Relaxed structures from a DFT study of an adlayer of NbCp on Si-terminated NbSi2(10-12)

They can include metastable forms and reference structures, such as a clean host or a free molecule. Learned potentials proposed many of the starting structures, and made any amorphous part.

A slab (C45H45Nb45Si80), relaxed in rev-vdW-DF2 with the first 60 atoms held:
215
Lattice="14.3393 0 0 -1.4309 14.2677 0 0 0 27.5" pbc="T T F"
Si 10.837 1.617 6
Si 6.56 2.243 6.037
Si -0.275 5.184 6
Si 9.787 5.81 6.037
Si 2.952 8.751 6
Si 13.014 9.377 6.037
Si 6.179 12.318 6
Si 1.902 12.944 6.037
Si 13.782 0.504 6.487
Si 2.67 4.071 6.487
Si 5.897 7.638 6.487
Si 9.124 11.205 6.487
Nb 8.364 0.541 6.881
Si 4.105 1.081 6.863
Nb 11.592 4.108 6.881
Si 7.332 4.648 6.863
Nb 0.479 7.675 6.881
Si 10.559 8.215 6.863
Nb 3.706 11.241 6.881
Si -0.553 11.782 6.863
Nb 0.284 2.986 7.313
Nb 3.511 6.553 7.313
Nb 6.738 10.12 7.313
Nb 9.965 13.687 7.313
Nb 1.702 0.082 7.744
Nb 4.929 3.648 7.744
Nb 8.156 7.215 7.744
Nb 11.384 10.782 7.744
Si 9.119 3.031 7.763
Si 12.346 6.598 7.763
Si 1.234 10.165 7.763
Si 4.461 13.732 7.763
Si 12.238 1.901 8.138
Si 1.126 5.468 8.138
Si 4.353 9.035 8.138
Si 7.58 12.602 8.138
Si 6.803 2.023 8.588
Si 2.526 2.649 8.626
Si 10.03 5.59 8.588
Si 5.753 6.216 8.626
Si 13.257 9.157 8.588
Si 8.981 9.783 8.626
Si 2.145 12.724 8.588
Si 12.208 13.35 8.626
Si 9.748 0.911 9.076
Si 12.975 4.478 9.076
Si 1.863 8.045 9.076
Si 5.09 11.611 9.076
Nb 4.331 0.947 9.47
Si 0.071 1.487 9.451
Nb 7.558 4.514 9.47
Si 3.298 5.054 9.451
Nb 10.785 8.081 9.47
Si 6.525 8.621 9.451
Nb -0.327 11.648 9.47
Si 9.753 12.188 9.451
Nb 10.589 3.393 9.901
Nb -0.523 6.959 9.901
Nb 2.704 10.526 9.901
Nb 5.931 14.093 9.901
Nb 11.996 0.462 10.321
Si 5.08 3.447 10.315
Si 8.32 7.01 10.303
Nb 4.109 7.665 10.33
Si 11.53 10.56 10.311
Nb 7.345 11.168 10.303
Nb 0.901 4.069 10.372
Si 0.462 14.119 10.405
Si 8.197 2.313 10.724
Si 11.463 5.846 10.704
Si 0.319 9.413 10.717
Si 3.55 12.993 10.756
Si 12.846 3.034 11.117
Si 2.755 2.421 11.22
Si 5.97 6.045 11.159
Si 1.706 6.636 11.222
Si 9.187 9.565 11.248
Si 12.472 13.13 11.155
Si 8.201 13.723 11.228
Si 4.937 10.18 11.254
Si 5.761 1.333 11.672
Si 8.895 4.883 11.745
Si 12.157 8.398 11.658
Si 1.086 12.025 11.677
Nb 0.286 1.331 12.011
Si 10.336 1.871 12.036
Nb 3.585 5.035 12.002
Nb 6.77 8.532 12.005
Si 5.749 12.519 12.021
Si 2.397 9.119 12.078
Nb 10.055 12.084 12.065
Si 13.659 5.45 12.227
Nb 6.496 3.839 12.429
Nb 9.823 7.306 12.36
Nb 13.033 10.795 12.404
Nb 3.435 0.219 12.551
Nb 11.143 4.408 12.826
Nb 8.005 0.807 12.859
Si 4.208 7.606 12.923
Nb 0.058 7.991 12.868
Si 7.569 11.056 12.947
Nb 3.378 11.527 12.945
Si 12.289 0.431 12.995
Si 1.184 3.833 13.041
Si 7.319 6.319 13.172
Si 10.684 9.74 13.181
Si 3.943 2.885 13.295
Si 13.022 2.766 13.495
Si 12.088 6.783 13.574
Si 8.734 3.221 13.704
Si 12.294 12.921 13.704
Si 4.25 13.853 13.724
Si 2.037 6.551 13.753
Si 5.322 9.889 13.908
Si 8.286 13.387 13.851
Nb 0.513 12.479 14.186
H 3.317 1.044 14.512
Nb 5.982 1.95 14.481
Nb 10.81 1.865 14.637
Si -0.067 9.904 14.582
Nb 6.022 12.363 14.64
Nb 2.525 9.278 14.676
H 0.67 1.008 14.815
Nb 5.789 7.441 14.915
C 2.748 0.194 14.973
Nb 2.732 4.503 14.976
H 8.721 8.371 15.01
H 9.127 10.457 15.008
Nb 12.061 8.758 15.22
C 1.354 0.286 15.256
H 11.906 10.889 15.308
Nb 10.324 13.244 15.275
H -0.198 3.893 15.38
H 8.343 5.787 15.605
C 7.963 7.993 15.69
C 9.638 11.032 15.77
H 2.937 13.26 15.949
C 1.88 13.487 15.872
C 0.657 4.104 16.014
H 0.536 6.301 16.025
C 7.746 6.611 15.994
C 11.051 11.132 15.976
H 7.39 4.158 16.12
H 10.296 6.39 16.139
H 13.52 2.286 16.192
H 4.769 4.426 16.196
H 4.716 11.871 16.238
H 6.429 14.036 16.197
C 12.45 2.252 16.328
C 6.693 3.358 16.325
C 5.283 3.463 16.329
H 11.76 4.388 16.265
C -0.376 13.607 16.261
C 11.54 3.341 16.431
C 1.045 5.414 16.379
H 12.935 5.947 16.363
C 7.078 8.764 16.489
H 7.026 9.848 16.531
C 11.736 1.051 16.627
C 7.032 2.016 16.643
H 1.47 2.096 16.626
C 4.751 2.177 16.632
C 11.011 7.067 16.593
H 4.899 9.828 16.585
C 0.818 12.948 16.637
H 3.708 1.895 16.675
C 1.528 3.179 16.662
C 12.416 6.838 16.69
H 3.9 7.307 16.7
C 3.343 8.243 16.709
C 3.861 9.563 16.676
H 12.974 13.433 16.655
C 5.824 1.29 16.836
H 8.036 1.643 16.754
C 2.789 10.474 16.783
C 8.986 11.757 16.793
C 10.285 2.823 16.867
C 1.937 8.349 16.853
C 1.59 9.714 16.907
H 2.883 11.544 16.874
H 7.917 11.829 16.936
C 5.552 12.079 16.947
H 12.305 0.161 16.975
C 10.398 1.428 17.007
H 9.393 3.418 17.047
C 6.708 6.536 16.972
H 1.249 7.535 16.954
C 6.283 13.315 17.016
H 5.746 0.25 17.131
H 0.593 10.097 17.101
C 11.245 11.962 17.125
C 10.73 8.322 17.185
H 9.641 0.723 17.316
C 2.159 5.307 17.265
C 6.318 7.865 17.279
H 9.753 8.785 17.28
C 2.431 3.936 17.445
C 12.999 7.941 17.365
H 0.893 12.189 17.41
H 6.337 5.641 17.461
C 11.968 8.868 17.645
H 12.193 12.148 17.621
C 9.964 12.345 17.616
H -0.314 8.045 17.682
H 2.667 6.109 17.788
H 5.565 8.143 18.011
H 3.22 3.539 18.076
H 12.091 9.805 18.177
C 5.575 11.506 18.257
C 6.748 13.463 18.329
H 9.765 12.977 18.48
H 5.073 10.597 18.573
H 8.76 0.019 18.736
C 6.313 12.349 19.083
H 6.535 12.171 20.134

A slab (C45H45Nb45Si80), relaxed in rev-vdW-DF2 with the first 60 atoms held:
215
Lattice="14.3393 0 0 -1.4309 14.2677 0 0 0 27.5" pbc="T T F"
Si 10.837 1.617 6
Si 6.56 2.243 6.037
Si -0.275 5.184 6
Si 9.787 5.81 6.037
Si 2.952 8.751 6
Si 13.014 9.377 6.037
Si 6.179 12.318 6
Si 1.902 12.944 6.037
Si 13.782 0.504 6.487
Si 2.67 4.071 6.487
Si 5.897 7.638 6.487
Si 9.124 11.205 6.487
Nb 8.364 0.541 6.881
Si 4.105 1.081 6.863
Nb 11.592 4.108 6.881
Si 7.332 4.648 6.863
Nb 0.479 7.675 6.881
Si 10.559 8.215 6.863
Nb 3.706 11.241 6.881
Si -0.553 11.782 6.863
Nb 0.284 2.986 7.313
Nb 3.511 6.553 7.313
Nb 6.738 10.12 7.313
Nb 9.965 13.687 7.313
Nb 1.702 0.082 7.744
Nb 4.929 3.648 7.744
Nb 8.156 7.215 7.744
Nb 11.384 10.782 7.744
Si 9.119 3.031 7.763
Si 12.346 6.598 7.763
Si 1.234 10.165 7.763
Si 4.461 13.732 7.763
Si 12.238 1.901 8.138
Si 1.126 5.468 8.138
Si 4.353 9.035 8.138
Si 7.58 12.602 8.138
Si 6.803 2.023 8.588
Si 2.526 2.649 8.626
Si 10.03 5.59 8.588
Si 5.753 6.216 8.626
Si 13.257 9.157 8.588
Si 8.981 9.783 8.626
Si 2.145 12.724 8.588
Si 12.208 13.35 8.626
Si 9.748 0.911 9.076
Si 12.975 4.478 9.076
Si 1.863 8.045 9.076
Si 5.09 11.611 9.076
Nb 4.331 0.947 9.47
Si 0.071 1.487 9.451
Nb 7.558 4.514 9.47
Si 3.298 5.054 9.451
Nb 10.785 8.081 9.47
Si 6.525 8.621 9.451
Nb -0.327 11.648 9.47
Si 9.753 12.188 9.451
Nb 10.589 3.393 9.901
Nb -0.523 6.959 9.901
Nb 2.704 10.526 9.901
Nb 5.931 14.093 9.901
Si 5.078 3.449 10.324
Si 8.311 6.998 10.334
Nb 4.105 7.633 10.339
Si 11.526 10.559 10.326
Nb 12.006 0.464 10.351
Nb 0.897 4.061 10.381
Nb 7.338 11.212 10.399
Si 0.434 14.117 10.36
Si 8.214 2.298 10.739
Si 11.459 5.856 10.72
Si 0.325 9.412 10.747
Si 3.499 13.015 10.704
Si 12.847 3.021 11.12
Si 12.482 13.086 11.094
Si 2.734 2.411 11.204
Si 5.946 5.97 11.208
Si 1.735 6.618 11.244
Si 9.214 9.582 11.209
Si 4.925 10.185 11.196
Si 8.204 13.828 11.161
Si 5.778 1.364 11.67
Si 8.93 4.865 11.697
Si 12.177 8.437 11.672
Si 1.071 11.967 11.653
Nb 10.024 12.096 11.936
Nb 0.267 1.299 12.011
Nb 3.55 4.958 12.013
Nb 6.717 8.512 11.995
Si 5.605 12.596 12.005
Si 10.397 1.888 12.061
Si 2.466 9.07 12.092
Si 13.697 5.365 12.204
Nb 3.368 0.174 12.457
Nb 6.592 3.767 12.454
Nb 9.765 7.324 12.466
Nb 13.006 10.84 12.453
Nb 11.161 4.423 12.839
Nb 8.071 0.789 12.9
Nb 0.075 7.886 12.886
Nb 3.361 11.617 12.904
Si 4.305 7.564 12.984
Si 12.268 0.353 13.108
Si 1.201 3.728 13.138
Si 7.713 12.132 13.062
Si 4.071 2.672 13.206
Si 7.261 6.378 13.224
Si 10.811 9.762 13.306
Si 13.088 2.792 13.506
Si 12.154 6.754 13.48
Si 12.746 13.173 13.481
Si 4.2 14.096 13.543
Si 8.794 3.179 13.718
Si 5.435 10.203 13.697
Nb 8.3 9.834 13.772
Si 1.983 6.353 13.896
Nb 0.779 12.371 14.209
Si 8.707 13.893 14.347
Si 0.257 9.912 14.433
H 2.663 1.06 14.67
Nb 10.897 2.074 14.722
Nb 2.827 9.034 14.691
Nb 10.484 11.964 14.683
Nb 5.926 12.828 14.794
Nb 3 4.228 14.897
H 5.171 5.559 14.929
H 5.932 2.942 14.961
H 9.826 6.973 15.117
H 7.327 8.277 15.081
C 2.537 0.117 15.22
Nb 8.119 5.136 15.154
C 6.277 3.73 15.628
H 3.207 13.741 15.589
H 0.342 0.099 15.678
C 5.835 5.091 15.664
Nb 0.552 7.827 15.735
C 2.156 13.596 15.764
C -0.121 13.886 15.776
H 1.12 2.043 15.862
C 9.128 7.218 15.938
H 11.821 8.04 15.854
C 8.125 8.281 15.858
H 5.696 9.311 15.99
H 12.781 10.67 16.037
H 8.497 1.06 16.139
H 13.481 3.259 16.079
H 12.866 5.587 16.055
H 4.484 6.876 16.16
C 1.797 2.751 16.32
C 4.668 9.109 16.26
H 10.449 9.288 16.29
C 12.503 2.893 16.365
H 11.214 4.739 16.386
C 4.057 7.843 16.368
C 11.834 11.062 16.391
C 7.957 0.187 16.483
H 5.844 0.883 16.504
C 11.326 3.673 16.54
H 0.487 4.534 16.505
C 10.612 10.342 16.47
H 3.868 11.154 16.548
H 3.727 1.629 16.583
C 12.595 7.743 16.55
C 3.704 10.095 16.632
C 1.595 12.585 16.562
C 0.199 12.759 16.586
C 6.561 0.081 16.655
H 12.898 0.724 16.711
C 12.201 1.552 16.728
C 3.158 2.543 16.69
C 7.161 3.526 16.715
C 1.443 4.073 16.69
C 13.126 6.434 16.682
C 6.485 5.721 16.765
C 11.575 12.405 16.786
H 8.147 12.973 16.818
C 7.102 13.202 16.84
C 2.74 8.036 16.885
C 9.602 11.246 16.871
H 12.283 13.202 16.934
H 7.588 2.57 16.985
C 10.314 2.813 17.036
H 8.564 10.982 17.027
C 10.846 1.51 17.149
H 6.424 6.765 17.052
C 2.534 9.433 17.089
H 2.119 11.81 17.098
C 10.206 12.51 17.085
C 4.843 13.043 17.122
C 7.856 8.661 17.196
H -0.469 12.137 17.165
C 6.059 12.319 17.213
C 3.631 3.731 17.29
C 2.58 4.678 17.291
C 9.506 7.096 17.302
H 2.121 7.23 17.285
H 9.336 3.129 17.359
C 7.307 4.755 17.411
C 13.282 8.589 17.467
H 7.077 9.347 17.524
H 1.657 9.887 17.543
H 3.87 12.716 17.461
H 9.75 13.392 17.506
H 10.3 0.671 17.56
H 6.171 11.3 17.574
H 4.625 3.888 17.697
H 2.652 5.654 17.75
C -0.219 6.462 17.697
H 10.318 6.476 17.682
H 13.074 9.63 17.671
H 0.323 5.619 18.105
C 8.711 7.964 18.068
C -0.119 7.796 18.162
H 7.929 4.941 18.282
H 0.558 8.146 18.94
H 8.75 8.083 19.15

A slab (C45H45Nb45Si80), relaxed in rev-vdW-DF2 with the first 60 atoms held:
215
Lattice="14.3393 0 0 -1.4309 14.2677 0 0 0 27.5" pbc="T T F"
Si 10.837 1.617 6
Si 6.56 2.243 6.037
Si -0.275 5.184 6
Si 9.787 5.81 6.037
Si 2.952 8.751 6
Si 13.014 9.377 6.037
Si 6.179 12.318 6
Si 1.902 12.944 6.037
Si 13.782 0.504 6.487
Si 2.67 4.071 6.487
Si 5.897 7.638 6.487
Si 9.124 11.205 6.487
Nb 8.364 0.541 6.881
Si 4.105 1.081 6.863
Nb 11.592 4.108 6.881
Si 7.332 4.648 6.863
Nb 0.479 7.675 6.881
Si 10.559 8.215 6.863
Nb 3.706 11.241 6.881
Si -0.553 11.782 6.863
Nb 0.284 2.986 7.313
Nb 3.511 6.553 7.313
Nb 6.738 10.12 7.313
Nb 9.965 13.687 7.313
Nb 1.702 0.082 7.744
Nb 4.929 3.648 7.744
Nb 8.156 7.215 7.744
Nb 11.384 10.782 7.744
Si 9.119 3.031 7.763
Si 12.346 6.598 7.763
Si 1.234 10.165 7.763
Si 4.461 13.732 7.763
Si 12.238 1.901 8.138
Si 1.126 5.468 8.138
Si 4.353 9.035 8.138
Si 7.58 12.602 8.138
Si 6.803 2.023 8.588
Si 2.526 2.649 8.626
Si 10.03 5.59 8.588
Si 5.753 6.216 8.626
Si 13.257 9.157 8.588
Si 8.981 9.783 8.626
Si 2.145 12.724 8.588
Si 12.208 13.35 8.626
Si 9.748 0.911 9.076
Si 12.975 4.478 9.076
Si 1.863 8.045 9.076
Si 5.09 11.611 9.076
Nb 4.331 0.947 9.47
Si 0.071 1.487 9.451
Nb 7.558 4.514 9.47
Si 3.298 5.054 9.451
Nb 10.785 8.081 9.47
Si 6.525 8.621 9.451
Nb -0.327 11.648 9.47
Si 9.753 12.188 9.451
Nb 10.589 3.393 9.901
Nb -0.523 6.959 9.901
Nb 2.704 10.526 9.901
Nb 5.931 14.093 9.901
Nb 12.003 0.481 10.312
Si 5.071 3.429 10.324
Si 8.323 7.007 10.322
Si 11.54 10.535 10.338
Nb 7.321 11.166 10.344
Nb 0.898 4.08 10.366
Nb 4.103 7.656 10.365
Si 0.464 14.126 10.376
Si 8.218 2.308 10.714
Si 11.479 5.848 10.728
Si 0.294 9.43 10.743
Si 3.544 12.995 10.754
Si 12.833 3.061 11.134
Si 9.235 9.55 11.099
Si 12.464 13.11 11.094
Si 2.716 2.396 11.225
Si 5.936 6.017 11.201
Si 8.203 13.733 11.215
Si 1.725 6.618 11.255
Si 4.908 10.218 11.259
Si 5.771 1.271 11.644
Si 8.951 4.895 11.72
Si 12.168 8.426 11.693
Si 1.058 11.968 11.723
Nb 6.761 8.562 11.918
Nb 0.269 1.363 11.966
Nb 10.02 12.058 12.015
Si 10.387 1.853 12.051
Nb 3.567 4.96 12.051
Si 2.392 9.131 12.069
Si 5.743 12.557 12.092
Si 13.633 5.454 12.247
Nb 6.587 3.792 12.444
Nb 9.811 7.347 12.43
Nb 3.393 0.179 12.522
Nb 12.974 10.92 12.459
Nb 8.035 0.84 12.849
Nb 11.174 4.424 12.868
Nb 0.067 7.975 12.861
Si 12.329 0.402 13.012
Si 1.136 3.745 13.031
Si 4.111 7.571 13.03
Nb 3.38 11.615 12.991
Si 4.277 2.731 13.132
Si 7.439 6.367 13.101
Si 7.593 10.984 13.084
Si 9.741 9.772 13.434
Si 12.955 13.367 13.424
Si 13 2.728 13.522
Si 8.823 3.303 13.729
Si 4.321 14.154 13.699
Si 12.155 6.804 13.79
Si 5.167 9.852 13.848
Si 1.963 6.407 13.879
Si 8.308 13.452 13.883
Nb 0.829 12.347 14.317
H 2.983 1.106 14.435
Si -0.059 9.885 14.54
Nb 7.549 8.528 14.577
Nb 2.488 9.123 14.647
Nb 10.661 12.64 14.588
Nb 10.763 1.828 14.702
Nb 6.003 12.405 14.741
Nb 6.649 2.318 14.879
C 2.748 0.171 15.02
H 4.015 2.797 14.99
Nb 2.64 4.209 15.095
H 5.627 5.161 15.216
H 11.608 9.859 15.26
H 0.554 0.523 15.418
H 7.707 5.56 15.425
H 0.165 2.506 15.47
H 3.32 13.637 15.638
C 0.025 14.228 15.636
Nb -0.575 7.668 15.7
C 5.694 4.245 15.796
H -0.155 5.136 15.814
H 9.908 6.946 15.777
C 11.292 10.739 15.812
C 2.251 13.657 15.779
C 4.633 3.272 15.912
C 7.739 6.533 15.898
H 9.09 10.565 15.952
C 0.789 3.133 16.101
H 12.419 4.113 16.073
C 8.933 7.257 16.132
H -1.102 11.688 16.103
C 9.987 11.093 16.243
C 0.632 4.536 16.281
H 3.619 6.811 16.349
H 5.069 9.1 16.262
C 12.174 11.734 16.274
C 11.759 3.312 16.382
H 9.764 4.312 16.368
H 10.984 8.477 16.427
H 8.09 13.807 16.404
C 10.355 3.416 16.532
H 5.625 6.947 16.484
C 6.66 7.263 16.465
C 3.262 7.827 16.495
C 4.011 9.022 16.465
H 7.117 0.626 16.65
C 7.191 13.261 16.637
C 12.145 1.984 16.717
C 6.722 3.852 16.726
C 3.132 10.117 16.726
H 3.401 11.157 16.681
C 0.204 13.354 16.731
H 13.156 1.595 16.755
C 5.075 2.244 16.803
C 1.917 8.185 16.815
C 1.551 12.959 16.783
C 5.91 13.842 16.752
H 2.29 1.71 16.936
C 1.904 2.72 16.865
H 11.456 5.866 16.853
C 8.6 8.411 16.892
C 7.053 11.87 16.903
C 9.863 2.153 16.973
H 7.596 4.42 17.02
C 11.824 8.073 16.963
C 1.849 9.597 16.984
H 7.828 11.13 16.984
C 10.08 12.294 16.979
C 11.436 12.714 16.976
H 4.523 1.342 17.053
C 10.973 1.279 17.095
H 1.166 7.469 17.136
C 7.199 8.429 17.076
C 4.984 12.826 17.09
H 8.838 1.918 17.231
C 1.653 4.977 17.175
C 12.08 6.688 17.175
C 5.697 11.615 17.187
C 6.33 2.63 17.324
H 9.296 9.11 17.338
H 0.962 10.16 17.252
H 3.949 12.983 17.36
H 10.955 0.287 17.516
C 2.438 3.862 17.525
H 5.293 10.67 17.514
H 1.962 12.274 17.519
H 9.268 12.756 17.52
H -0.543 13.05 17.453
H 11.822 13.604 17.467
H 1.808 5.96 17.592
C 12.816 8.83 17.652
H 6.653 9.16 17.663
H 12.848 9.911 17.74
C 13.241 6.591 17.981
H 6.89 2.095 18.088
H 3.304 3.877 18.181
H 13.695 5.669 18.334
C -0.667 7.908 18.29
H 0.193 8.165 18.904

A slab (C50H50Nb46Si80), relaxed in rev-vdW-DF2 with the first 60 atoms held:
226
Lattice="14.3393 0 0 -1.4309 14.2677 0 0 0 27.5" pbc="T T F"
Si 10.837 1.617 6
Si 6.56 2.243 6.037
Si -0.275 5.184 6
Si 9.787 5.81 6.037
Si 2.952 8.751 6
Si 13.014 9.377 6.037
Si 6.179 12.318 6
Si 1.902 12.944 6.037
Si 13.782 0.504 6.487
Si 2.67 4.071 6.487
Si 5.897 7.638 6.487
Si 9.124 11.205 6.487
Nb 8.364 0.541 6.881
Si 4.105 1.081 6.863
Nb 11.592 4.108 6.881
Si 7.332 4.648 6.863
Nb 0.479 7.675 6.881
Si 10.559 8.215 6.863
Nb 3.706 11.241 6.881
Si -0.553 11.782 6.863
Nb 0.284 2.986 7.313
Nb 3.511 6.553 7.313
Nb 6.738 10.12 7.313
Nb 9.965 13.687 7.313
Nb 1.702 0.082 7.744
Nb 4.929 3.648 7.744
Nb 8.156 7.215 7.744
Nb 11.384 10.782 7.744
Si 9.119 3.031 7.763
Si 12.346 6.598 7.763
Si 1.234 10.165 7.763
Si 4.461 13.732 7.763
Si 12.238 1.901 8.138
Si 1.126 5.468 8.138
Si 4.353 9.035 8.138
Si 7.58 12.602 8.138
Si 6.803 2.023 8.588
Si 2.526 2.649 8.626
Si 10.03 5.59 8.588
Si 5.753 6.216 8.626
Si 13.257 9.157 8.588
Si 8.981 9.783 8.626
Si 2.145 12.724 8.588
Si 12.208 13.35 8.626
Si 9.748 0.911 9.076
Si 12.975 4.478 9.076
Si 1.863 8.045 9.076
Si 5.09 11.611 9.076
Nb 4.331 0.947 9.47
Si 0.071 1.487 9.451
Nb 7.558 4.514 9.47
Si 3.298 5.054 9.451
Nb 10.785 8.081 9.47
Si 6.525 8.621 9.451
Nb -0.327 11.648 9.47
Si 9.753 12.188 9.451
Nb 10.589 3.393 9.901
Nb -0.523 6.959 9.901
Nb 2.704 10.526 9.901
Nb 5.931 14.093 9.901
Nb 11.993 0.483 10.299
Nb 0.871 4.073 10.331
Si 8.263 6.975 10.297
Nb 4.121 7.596 10.319
Si 11.556 10.597 10.345
Nb 7.33 11.201 10.32
Si 0.399 14.132 10.295
Si 5.127 3.458 10.385
Si 8.22 2.29 10.749
Si 11.454 5.831 10.678
Si 0.351 9.42 10.705
Si 3.564 12.972 10.677
Si 2.823 2.453 11.042
Si 9.276 9.589 11.032
Si 12.835 3.05 11.221
Si 1.72 6.59 11.224
Si 4.961 10.159 11.217
Si 8.18 13.741 11.242
Si 5.965 5.997 11.349
Si 12.41 13.161 11.271
Si 12.181 8.512 11.6
Si 1.069 12.031 11.639
Si 5.689 1.356 11.684
Si 8.972 4.842 11.678
Si 13.531 5.517 12.039
Si 2.548 8.93 12.022
Nb 0.404 1.415 12.103
Si 10.387 1.842 12.08
Nb 3.529 4.881 12.077
Nb 6.846 8.502 12.076
Nb 9.978 11.996 12.072
Si 5.628 12.657 12.057
Nb 9.843 7.302 12.295
Nb 3.345 0.16 12.367
Nb 13.125 10.935 12.409
Nb 6.684 3.753 12.509
Nb 3.279 11.578 12.843
Si 12.377 0.435 12.871
Nb 7.949 0.911 12.943
Nb 11.2 4.474 12.899
Nb 0.032 8.024 12.875
Si 0.929 4.06 13.01
Si 4.425 7.448 12.99
Si 7.396 11.127 12.952
Si 7.662 6.167 13.313
Si -0.4 13.461 13.318
Si 2.667 2.579 13.389
Si 9.06 9.576 13.386
Si 1.112 10.319 13.548
Si 13.031 2.836 13.72
Si 1.774 6.373 13.71
Si 5.061 9.962 13.723
Si 8.208 13.431 13.724
Si 11.925 6.894 13.791
Si 9.035 3.303 13.916
Si 3.939 13.864 13.935
Nb 11.453 9.385 14.049
Nb 4.972 2.085 14.219
H -0.545 10.938 14.36
H 6.55 4.577 14.539
H 11.291 12.397 14.614
Nb 10.866 1.366 14.665
Nb 13.659 5.371 14.693
Nb 2.802 8.698 14.677
Nb 5.853 12.397 14.679
Nb 2.474 0.619 15.034
Nb 8.892 7.55 15.038
H 6.012 8.159 15.031
C 12.902 10.934 15.143
C 11.59 11.496 15.132
C 6.172 3.785 15.256
H 11.923 13.966 15.319
H 7.702 2.077 15.382
H 7.612 10.3 15.389
Nb 0.654 12.122 15.382
H 2.071 4.126 15.523
H 4.15 4.666 15.64
C 6.739 2.502 15.656
C 6.841 8.232 15.72
C 4.842 3.85 15.799
C 12.51 0.117 15.858
H 0.756 1.901 15.862
C 7.708 9.346 15.896
C 12.84 9.702 15.883
C 10.771 10.686 15.944
H 9.515 12.778 15.915
Nb 8.168 4.924 16.023
H 4.721 6.621 15.959
H -0.629 9.073 16.018
H 11.713 3.705 16.054
H 2.11 5.984 16.126
H 10.977 6.263 16.108
H 9.728 10.888 16.134
C 9.83 13.777 16.176
C 2.543 6.957 16.306
C 3.925 7.284 16.277
C 12.323 4.515 16.427
C 11.972 5.889 16.364
C 11.536 9.58 16.433
C 12.538 1.388 16.485
C 5.789 1.891 16.503
H 13.379 2.061 16.496
C 1.983 3.609 16.474
H 3.819 11.095 16.485
H 3.773 13.736 16.492
C 1.529 2.243 16.59
C 4.641 2.699 16.592
C 4.667 13.139 16.614
H 7.79 0.344 16.705
C 7.23 7.227 16.665
C 4.672 11.728 16.675
C 1.83 8.089 16.796
C 4.068 8.605 16.777
C 6.013 13.589 16.751
H 6.579 6.361 16.897
C 13.075 6.63 16.859
H 5.004 9.115 16.935
C 5.993 11.309 16.927
C 6.835 12.44 16.941
H 0.428 0.052 16.96
C 10.533 0.413 17
C 13.617 4.41 16.992
H 13.097 7.697 17.011
H 0.766 8.14 16.979
C 8.511 9.094 17.048
H 5.939 1.018 17.115
H 11.189 8.811 17.116
C 2.782 9.095 17.103
H 6.313 10.304 17.142
C -0.29 13.519 17.11
C 11.34 1.547 17.212
C -0.255 5.72 17.231
H 7.896 12.423 17.157
C 1.151 13.596 17.153
H 3.165 0.26 17.251
H 3.81 2.488 17.251
H -0.206 3.512 17.299
H 8.54 2.114 17.372
H 10.619 3.855 17.377
C -0.663 12.201 17.448
H 9.593 0.219 17.496
C 8.21 7.833 17.536
H 9.202 9.772 17.534
H 12.653 11.843 17.504
C 1.632 12.297 17.528
H 2.567 10.046 17.565
C 8.511 3.148 17.682
C 9.61 4.038 17.68
C 2.309 4.091 17.73
H 0.686 5.963 17.705
C 0.502 11.443 17.709
H 2.662 12.074 17.777
H 11.129 2.332 17.919
C 1.464 1.99 18.027
H 2.781 5.045 17.963
H 0.515 10.405 18.03
C 7.393 3.861 18.199
C 9.202 5.272 18.229
H 6.379 3.491 18.313
H 9.888 6.087 18.423
H 1.095 1.107 18.534
H 8.617 7.446 18.455
C 7.83 5.148 18.571
C 1.978 3.092 18.69
H 7.193 5.907 19.017
H 2.108 3.175 19.768
